Relaxed structures: Cmcm VB(010) on I4/mmm Hf3Te2(001)

8 cells of VB(010) on 5 of Hf3Te2(001), with [10-1] along [2-10]; the film is strained by −1.6% and −4.0% in the plane and +1.0% along its normal. The learned potential PET-MAD placed the film on the substrate, for up to three pairs of terminations. DFT then relaxed up to 6 Å on each side of the interface, with the rest of the substrate held and the rest of the film rigid, and the same atoms of each slab alone.

The interface (48 B, 30 Hf, 20 Te and 48 V atoms), relaxed in r2SCAN+rVV10:
146
Lattice="3.6801 7.3601 0 -7.3601 3.6801 0 0 0 40.96" pbc="T T F"
Te -1.835 1.838 6.6
Te -5.515 5.519 6.6
Te -1.835 5.519 6.6
Te 1.845 5.519 6.6
Te -1.835 9.198 6.6
Hf -7.358 3.678 7.922
Hf -3.678 3.678 7.922
Hf 0.002 3.678 7.922
Hf -3.678 7.358 7.922
Hf 0.002 7.358 7.922
Hf -1.838 1.838 9.606
Hf -5.518 5.518 9.606
Hf -1.838 5.518 9.606
Hf 1.842 5.518 9.606
Hf -1.838 9.198 9.606
Hf 0 0 11.306
Hf -3.68 3.68 11.306
Hf 0 3.68 11.306
Hf -3.68 7.36 11.306
Hf 0 7.36 11.306
Te -1.84 1.84 12.621
Te -5.52 5.52 12.621
Te -1.84 5.52 12.621
Te 1.84 5.52 12.621
Te -1.84 9.2 12.621
Te 0 0 15.704
Te -3.68 3.68 15.704
Te 0 3.68 15.704
Te -3.68 7.36 15.704
Te 0 7.36 15.704
Hf -1.84 1.84 17.018
Hf -5.52 5.52 17.018
Hf -1.84 5.52 17.018
Hf 1.84 5.52 17.018
Hf -1.84 9.2 17.018
Hf -3.689 3.704 18.721
Hf 0.017 3.693 18.723
Hf -0.013 7.346 18.725
Hf -3.681 7.359 18.681
Hf -3.671 11.016 18.719
Hf -1.838 1.839 20.346
Hf -5.53 5.518 20.403
Hf -1.829 5.51 20.417
Hf 1.831 5.529 20.421
Hf -1.828 9.203 20.398
Te -3.675 7.361 21.569
Te -0.017 0.026 21.704
Te -3.657 3.648 21.707
Te -0.029 3.651 21.717
Te 0.026 7.392 21.723
V -5.534 3.69 23.866
V -0.016 5.529 23.863
V -1.86 1.851 23.969
V 0.927 2.759 24.017
V -2.774 4.629 23.999
V 2.739 6.434 23.997
V -0.96 8.302 24.013
V -3.7 7.37 24.105
B -0.018 0.937 24.718
B -3.697 2.764 24.721
B -0.946 3.689 24.715
B 1.818 4.606 24.72
B -4.619 5.528 24.729
B -1.852 6.455 24.718
B 0.912 7.371 24.717
B -2.775 9.212 24.726
B -0.485 2.31 25.671
B -4.16 4.149 25.661
B -1.385 5.079 25.662
B 1.351 5.982 25.663
B -5.083 6.906 25.708
B -2.311 7.835 25.705
B 0.45 8.751 25.672
B -3.234 10.592 25.658
V -2.318 3.238 26.392
V 0.437 4.147 26.389
V -6 5.062 26.396
V -3.232 5.988 26.408
V -0.472 6.913 26.389
V 2.284 7.823 26.392
V -4.162 8.754 26.408
V -1.395 9.678 26.396
V -0.476 2.31 28.035
V -4.156 4.149 28.039
V -1.396 5.069 28.04
V 1.362 5.992 28.04
V -5.079 6.909 28.042
V -2.315 7.832 28.042
V 0.442 8.751 28.035
V -3.238 10.592 28.038
B -2.317 3.23 28.742
B 0.443 4.15 28.742
B -5.997 5.07 28.742
B -3.237 5.99 28.742
B -0.477 6.91 28.742
B 2.283 7.83 28.742
B -4.157 8.75 28.742
B -1.397 9.67 28.742
B -1.857 1.85 29.739
B 0.903 2.77 29.739
B -5.537 3.69 29.739
B -2.777 4.61 29.739
B -0.017 5.53 29.739
B 2.743 6.45 29.739
B -3.697 7.37 29.739
B -0.937 8.29 29.739
V -0.017 0.931 30.435
V -3.697 2.771 30.435
V -0.937 3.691 30.435
V 1.823 4.611 30.435
V -4.617 5.531 30.435
V -1.857 6.451 30.435
V 0.903 7.371 30.435
V -2.777 9.211 30.435
V -1.856 1.85 32.06
V 0.904 2.77 32.06
V -5.537 3.69 32.06
V -2.776 4.61 32.06
V -0.016 5.53 32.06
V 2.744 6.45 32.06
V -3.696 7.37 32.06
V -0.936 8.29 32.06
B -0.017 0.93 32.778
B -3.697 2.77 32.778
B -0.937 3.69 32.778
B 1.823 4.61 32.778
B -4.617 5.53 32.778
B -1.857 6.45 32.778
B 0.903 7.37 32.778
B -2.777 9.21 32.778
B -0.476 2.308 33.767
B -4.156 4.148 33.767
B -1.396 5.068 33.767
B 1.364 5.988 33.767
B -5.076 6.908 33.767
B -2.316 7.828 33.767
B 0.444 8.748 33.767
B -3.236 10.588 33.767
V -2.316 3.23 34.399
V 0.444 4.15 34.399
V -5.996 5.07 34.399
V -3.236 5.99 34.399
V -0.476 6.91 34.399
V 2.284 7.83 34.399
V -4.156 8.75 34.399
V -1.396 9.67 34.399

The strained slab of Cmcm VB(010) alone (48 B and 48 V atoms), relaxed in r2SCAN+rVV10:
96
Lattice="3.6801 7.3601 0 -7.3601 3.6801 0 0 0 24" pbc="T T F"
V -1.856 1.85 6.794
V 0.903 2.77 6.794
V -5.536 3.69 6.794
V -2.777 4.61 6.794
V -0.016 5.53 6.794
V 2.743 6.45 6.794
V -3.696 7.37 6.794
V -0.937 8.29 6.794
B -0.016 0.93 7.447
B -3.696 2.77 7.447
B -0.936 3.69 7.447
B 1.824 4.61 7.446
B -4.617 5.53 7.447
B -1.856 6.45 7.447
B 0.904 7.37 7.447
B -2.777 9.21 7.447
B -0.476 2.31 8.431
B -4.156 4.15 8.431
B -1.396 5.07 8.431
B 1.364 5.99 8.431
B -5.076 6.91 8.431
B -2.316 7.83 8.431
B 0.444 8.75 8.431
B -3.236 10.59 8.431
V -2.316 3.23 9.151
V 0.444 4.15 9.151
V -5.996 5.07 9.151
V -3.236 5.99 9.152
V -0.476 6.91 9.151
V 2.284 7.83 9.152
V -4.156 8.75 9.151
V -1.396 9.67 9.152
V -0.476 2.31 10.804
V -4.156 4.15 10.804
V -1.396 5.07 10.804
V 1.364 5.99 10.804
V -5.076 6.91 10.804
V -2.316 7.83 10.804
V 0.444 8.75 10.804
V -3.236 10.59 10.804
B -2.316 3.23 11.502
B 0.444 4.15 11.502
B -5.996 5.07 11.502
B -3.236 5.99 11.502
B -0.476 6.91 11.502
B 2.284 7.83 11.502
B -4.156 8.75 11.502
B -1.396 9.67 11.502
B -1.856 1.85 12.5
B 0.904 2.77 12.5
B -5.537 3.69 12.5
B -2.777 4.61 12.5
B -0.016 5.53 12.5
B 2.744 6.45 12.5
B -3.696 7.37 12.5
B -0.936 8.29 12.5
V -0.016 0.93 13.196
V -3.696 2.771 13.196
V -0.936 3.691 13.196
V 1.824 4.61 13.196
V -4.616 5.53 13.196
V -1.856 6.45 13.196
V 0.904 7.37 13.196
V -2.776 9.211 13.196
V -1.856 1.85 14.82
V 0.904 2.77 14.82
V -5.536 3.69 14.82
V -2.776 4.61 14.82
V -0.016 5.53 14.82
V 2.744 6.45 14.82
V -3.696 7.37 14.82
V -0.936 8.29 14.82
B -0.016 0.929 15.538
B -3.696 2.769 15.538
B -0.936 3.689 15.538
B 1.824 4.609 15.538
B -4.616 5.529 15.538
B -1.856 6.45 15.538
B 0.904 7.37 15.538
B -2.776 9.21 15.538
B -0.475 2.308 16.528
B -4.155 4.148 16.528
B -1.395 5.068 16.528
B 1.365 5.988 16.528
B -5.075 6.908 16.528
B -2.315 7.828 16.528
B 0.445 8.748 16.528
B -3.235 10.588 16.528
V -2.316 3.229 17.159
V 0.444 4.149 17.159
V -5.996 5.069 17.159
V -3.236 5.99 17.159
V -0.476 6.91 17.159
V 2.284 7.83 17.159
V -4.156 8.75 17.159
V -1.396 9.67 17.159
